Relaxed surfaces of Ti2Mo5S13 (R3)

Miller indices refer to the conventional cell with roughly a = 11.5 Å, c = 17.6 Å. A slab's termination, or an adsorbate's site, needn't be the most stable one. Unless it was free, the lattice is the bulk crystal's, which may come from another functional.

A (0001) slab (20 Mo, 52 S and 8 Ti atoms), relaxed in RPBE with the first 53 atoms held:
80
Lattice="11.778 0 0 -5.889 10.2001 0 0 0 26.0415" pbc="T T F"
S 7.276 2.079 6.132
S 4.051 2.86 6.132
S 6.34 5.262 6.132
S 0.903 3.669 6.192
S -2.252 4.448 6.169
S 3.163 6.026 6.169
S 0 6.8 6.19
S -3.163 7.583 6.192
S 2.26 9.148 6.192
S -0.911 9.927 6.169
S 1.77 0.546 6.258
S 10.42 1.26 6.258
S 5.477 8.394 6.258
Mo 8.566 0.755 7.742
Mo 5.452 1.577 7.662
Mo 2.26 2.405 7.742
Ti -0.897 3.135 7.737
Mo 7.686 3.933 7.662
Mo 4.529 4.69 7.662
Mo 1.372 5.492 7.726
Mo -1.819 6.266 7.726
Mo 6.842 7.041 7.742
Ti 3.623 7.856 7.737
Mo 0.447 8.642 7.726
Ti -2.726 9.409 7.737
Mo 0 0 7.823
S 7.224 2.113 9.195
S 4.107 2.888 9.195
S -2.309 4.439 9.239
S 6.336 5.199 9.195
S 3.199 5.981 9.239
S -0.89 9.98 9.239
S 0.913 3.685 9.274
S 0 6.8 9.253
S -3.154 7.567 9.274
S 2.241 9.148 9.274
S 1.81 0.579 9.359
S 10.372 1.278 9.359
S 5.485 8.343 9.359
Ti 0 0 10.927
S 0.446 1.862 12.615
S -4.5 8.883 12.615
S 4.054 9.655 12.615
S 6.769 0.268 12.714
S 3.656 1.048 12.698
S 9.042 2.642 12.698
S 5.889 3.4 12.723
S 2.736 4.204 12.714
S 8.162 5.728 12.714
S 4.969 6.509 12.698
S -0.418 5.005 12.773
S 1.764 7.336 12.773
S -1.346 8.06 12.773
Mo 1.809 0.526 14.175
Mo 10.418 1.303 14.175
Mo 0.962 3.648 14.242
Mo -3.211 7.543 14.242
Mo 5.44 8.37 14.175
Mo 2.249 9.209 14.242
Mo 7.248 2.088 14.255
Mo 4.073 2.88 14.255
Ti -2.271 4.439 14.266
Mo 6.346 5.233 14.255
Ti 3.18 6.013 14.266
Mo 0 6.8 14.305
Ti -0.909 9.947 14.266
S 0.449 1.789 15.72
S -4.564 8.917 15.72
S 4.115 9.694 15.72
S 6.802 0.282 15.806
S 3.573 1.05 15.777
S 9.082 2.569 15.777
S 5.889 3.4 15.79
S 2.732 4.168 15.806
S 8.133 5.749 15.806
S 5.012 6.581 15.777
S -0.42 4.883 15.872
S 1.871 7.395 15.872
S -1.45 8.123 15.872
Ti 0 6.8 17.056

A (0001) slab (20 Mo, 52 S and 8 Ti atoms), relaxed in RPBE with the first 41 atoms held:
80
Lattice="11.778 0 0 -5.889 10.2001 0 0 0 26.0415" pbc="T T F"
Ti 0 6.8 6.463
S 6.804 0.283 7.74
S 2.732 4.166 7.74
S -0.419 4.885 7.655
S 8.131 5.751 7.74
S 1.868 7.395 7.655
S -1.45 8.12 7.655
S 3.575 1.044 7.773
S 0.445 1.791 7.828
S 9.086 2.574 7.773
S 5.889 3.4 7.765
S 5.006 6.582 7.773
S -4.56 8.919 7.828
S 4.115 9.69 7.828
Mo 0 6.8 9.211
Mo 7.256 2.087 9.296
Mo 4.068 2.873 9.296
Mo 0.958 3.658 9.299
Ti -2.254 4.457 9.278
Mo 6.343 5.241 9.296
Ti 3.157 6.019 9.278
Mo -3.2 7.542 9.299
Mo 2.243 9.2 9.299
Ti -0.902 9.924 9.278
Mo 1.808 0.532 9.373
Mo 10.413 1.3 9.373
Mo 5.446 8.368 9.373
S 6.769 0.268 10.827
S 3.656 1.048 10.843
S 9.042 2.642 10.843
S 5.889 3.4 10.819
S 2.736 4.204 10.827
S -0.418 5.005 10.769
S 8.162 5.728 10.827
S 4.969 6.509 10.843
S 1.764 7.336 10.769
S -1.346 8.06 10.769
S 0.446 1.862 10.927
S -4.5 8.883 10.927
S 4.054 9.655 10.927
Ti 0 0 12.615
S 1.808 0.57 14.172
S 10.381 1.281 14.172
S 5.478 8.35 14.172
S 7.226 2.112 14.283
S 4.105 2.886 14.283
S 0.908 3.709 14.277
S -2.283 4.449 14.304
S 6.336 5.202 14.283
S 3.178 5.999 14.304
S 0 6.8 14.311
S -3.131 7.56 14.277
S 2.223 9.132 14.277
S -0.895 9.952 14.304
Mo 0 0 15.711
Mo 8.56 0.759 15.773
Mo 5.452 1.58 15.833
Mo 2.267 2.407 15.773
Ti -0.894 3.133 15.808
Mo 7.684 3.932 15.833
Mo 4.531 4.688 15.833
Mo 1.372 5.496 15.833
Mo -1.815 6.263 15.833
Mo 6.841 7.033 15.773
Ti 3.623 7.859 15.808
Mo 0.443 8.64 15.833
Ti -2.729 9.408 15.808
S 1.77 0.556 17.273
S 10.411 1.255 17.273
S 0.914 3.658 17.349
S -3.178 7.579 17.349
S 5.486 8.389 17.273
S 2.264 9.163 17.349
S 7.267 2.087 17.365
S 4.063 2.863 17.365
S -2.27 4.434 17.366
S 6.337 5.25 17.365
S 3.184 6.017 17.366
S 0 6.8 17.375
S -0.914 9.949 17.366

A (0001) slab with H added as an adsorbate (1 H, 20 Mo, 52 S and 8 Ti atoms), relaxed in RPBE with the first 53 atoms held:
81
Lattice="11.778 0 0 -5.889 10.2001 0 0 0 26.0415" pbc="T T F"
S 7.276 2.079 6.132
S 4.051 2.86 6.132
S 6.34 5.262 6.132
S 0.903 3.669 6.192
S -2.252 4.448 6.169
S 3.163 6.026 6.169
S 0 6.8 6.19
S -3.163 7.583 6.192
S 2.26 9.148 6.192
S -0.911 9.927 6.169
S 1.77 0.546 6.258
S 10.42 1.26 6.258
S 5.477 8.394 6.258
Mo 8.566 0.755 7.742
Mo 5.452 1.577 7.662
Mo 2.26 2.405 7.742
Ti -0.897 3.135 7.737
Mo 7.686 3.933 7.662
Mo 4.529 4.69 7.662
Mo 1.372 5.492 7.726
Mo -1.819 6.266 7.726
Mo 6.842 7.041 7.742
Ti 3.623 7.856 7.737
Mo 0.447 8.642 7.726
Ti -2.726 9.409 7.737
Mo 0 0 7.823
S 7.224 2.113 9.195
S 4.107 2.888 9.195
S -2.309 4.439 9.239
S 6.336 5.199 9.195
S 3.199 5.981 9.239
S -0.89 9.98 9.239
S 0.913 3.685 9.274
S 0 6.8 9.253
S -3.154 7.567 9.274
S 2.241 9.148 9.274
S 1.81 0.579 9.359
S 10.372 1.278 9.359
S 5.485 8.343 9.359
Ti 0 0 10.927
S 0.446 1.862 12.615
S -4.5 8.883 12.615
S 4.054 9.655 12.615
S 6.769 0.268 12.714
S 3.656 1.048 12.698
S 9.042 2.642 12.698
S 5.889 3.4 12.723
S 2.736 4.204 12.714
S 8.162 5.728 12.714
S 4.969 6.509 12.698
S -0.418 5.005 12.773
S 1.764 7.336 12.773
S -1.346 8.06 12.773
Mo 1.81 0.527 14.174
Mo 10.417 1.304 14.174
Mo 0.96 3.654 14.244
Mo -3.205 7.541 14.244
Mo 5.441 8.369 14.174
Mo 2.244 9.205 14.244
Mo 7.253 2.089 14.251
Mo 4.071 2.874 14.251
Ti -2.265 4.45 14.267
Mo 6.342 5.237 14.251
Ti 3.168 6.014 14.267
Mo 0 6.8 14.29
Ti -0.903 9.936 14.267
S 0.451 1.795 15.72
S -4.56 8.912 15.72
S 4.109 9.693 15.72
S 6.8 0.287 15.801
S 3.577 1.043 15.771
S 9.086 2.577 15.771
S 5.889 3.4 15.784
S 2.737 4.167 15.801
S 8.13 5.746 15.801
S 5.004 6.581 15.771
S -0.405 4.933 15.877
S 1.82 7.383 15.877
S -1.415 8.084 15.877
Ti 0 6.799 17.225
H -0.005 6.785 18.971

A (0001) slab with H added as an adsorbate (1 H, 20 Mo, 52 S and 8 Ti atoms), relaxed in RPBE with the first 41 atoms held:
81
Lattice="11.778 0 0 -5.889 10.2001 0 0 0 26.0415" pbc="T T F"
Ti 0 6.8 6.463
S 6.804 0.283 7.74
S 2.732 4.166 7.74
S -0.419 4.885 7.655
S 8.131 5.751 7.74
S 1.868 7.395 7.655
S -1.45 8.12 7.655
S 3.575 1.044 7.773
S 0.445 1.791 7.828
S 9.086 2.574 7.773
S 5.889 3.4 7.765
S 5.006 6.582 7.773
S -4.56 8.919 7.828
S 4.115 9.69 7.828
Mo 0 6.8 9.211
Mo 7.256 2.087 9.296
Mo 4.068 2.873 9.296
Mo 0.958 3.658 9.299
Ti -2.254 4.457 9.278
Mo 6.343 5.241 9.296
Ti 3.157 6.019 9.278
Mo -3.2 7.542 9.299
Mo 2.243 9.2 9.299
Ti -0.902 9.924 9.278
Mo 1.808 0.532 9.373
Mo 10.413 1.3 9.373
Mo 5.446 8.368 9.373
S 6.769 0.268 10.827
S 3.656 1.048 10.843
S 9.042 2.642 10.843
S 5.889 3.4 10.819
S 2.736 4.204 10.827
S -0.418 5.005 10.769
S 8.162 5.728 10.827
S 4.969 6.509 10.843
S 1.764 7.336 10.769
S -1.346 8.06 10.769
S 0.446 1.862 10.927
S -4.5 8.883 10.927
S 4.054 9.655 10.927
Ti 0 0 12.615
S 1.802 0.57 14.18
S 10.378 1.284 14.17
S 5.47 8.348 14.171
S 7.222 2.103 14.281
S 4.111 2.871 14.276
S 0.889 3.702 14.265
S -2.291 4.437 14.297
S 6.343 5.19 14.279
S -0.029 6.797 14.303
S -3.148 7.552 14.279
S 2.218 9.14 14.261
S -0.901 9.94 14.301
S 3.172 6.012 14.389
Mo 5.879 10.198 15.714
Mo 8.558 0.758 15.773
Mo 5.449 1.564 15.835
Mo 2.265 2.416 15.772
Ti -0.902 3.129 15.804
Mo 7.685 3.921 15.834
Mo 4.576 4.636 15.84
Mo 1.289 5.477 15.836
Mo -1.834 6.249 15.832
Mo 6.821 7.027 15.776
Ti 3.637 7.947 15.801
Mo 0.442 8.629 15.827
Ti -2.737 9.401 15.806
S 1.768 0.56 17.267
S 10.406 1.259 17.275
S 3.176 6.021 17.265
S -3.194 7.573 17.348
S 5.485 8.401 17.292
S 7.265 2.076 17.365
S 4.067 2.837 17.373
S 0.893 3.641 17.362
S -2.277 4.418 17.369
S 6.355 5.234 17.374
S -0.037 6.801 17.38
S 2.258 9.174 17.359
S -0.915 9.932 17.363
H 3.142 5.867 18.618

A (0001) slab with S added as an adsorbate (20 Mo, 53 S and 8 Ti atoms), relaxed in RPBE with the first 53 atoms held:
81
Lattice="11.778 0 0 -5.889 10.2001 0 0 0 26.0415" pbc="T T F"
S 7.276 2.079 6.132
S 4.051 2.86 6.132
S 6.34 5.262 6.132
S 0.903 3.669 6.192
S -2.252 4.448 6.169
S 3.163 6.026 6.169
S 0 6.8 6.19
S -3.163 7.583 6.192
S 2.26 9.148 6.192
S -0.911 9.927 6.169
S 1.77 0.546 6.258
S 10.42 1.26 6.258
S 5.477 8.394 6.258
Mo 8.566 0.755 7.742
Mo 5.452 1.577 7.662
Mo 2.26 2.405 7.742
Ti -0.897 3.135 7.737
Mo 7.686 3.933 7.662
Mo 4.529 4.69 7.662
Mo 1.372 5.492 7.726
Mo -1.819 6.266 7.726
Mo 6.842 7.041 7.742
Ti 3.623 7.856 7.737
Mo 0.447 8.642 7.726
Ti -2.726 9.409 7.737
Mo 0 0 7.823
S 7.224 2.113 9.195
S 4.107 2.888 9.195
S -2.309 4.439 9.239
S 6.336 5.199 9.195
S 3.199 5.981 9.239
S -0.89 9.98 9.239
S 0.913 3.685 9.274
S 0 6.8 9.253
S -3.154 7.567 9.274
S 2.241 9.148 9.274
S 1.81 0.579 9.359
S 10.372 1.278 9.359
S 5.485 8.343 9.359
Ti 0 0 10.927
S 0.446 1.862 12.615
S -4.5 8.883 12.615
S 4.054 9.655 12.615
S 6.769 0.268 12.714
S 3.656 1.048 12.698
S 9.042 2.642 12.698
S 5.889 3.4 12.723
S 2.736 4.204 12.714
S 8.162 5.728 12.714
S 4.969 6.509 12.698
S -0.418 5.005 12.773
S 1.764 7.336 12.773
S -1.346 8.06 12.773
Mo 1.806 0.532 14.171
Mo 10.414 1.298 14.171
Mo 7.255 2.086 14.247
Mo 4.068 2.874 14.247
Mo 0.961 3.647 14.238
Mo 6.344 5.24 14.247
Mo -3.211 7.545 14.239
Mo 5.447 8.37 14.171
Mo 2.25 9.209 14.239
Ti -2.258 4.447 14.264
Ti 3.167 6.022 14.264
Mo 0 6.8 14.296
Ti -0.909 9.932 14.264
S 0.446 1.796 15.72
S -4.557 8.915 15.72
S 4.11 9.689 15.72
S 6.802 0.285 15.794
S 3.573 1.045 15.765
S 9.087 2.572 15.765
S 5.889 3.4 15.78
S 2.735 4.167 15.794
S 8.13 5.748 15.794
S 5.007 6.583 15.765
S -0.41 4.918 15.853
S 1.835 7.387 15.853
S -1.425 8.095 15.853
Ti -0.002 6.798 17.311
S -0.036 6.786 19.404
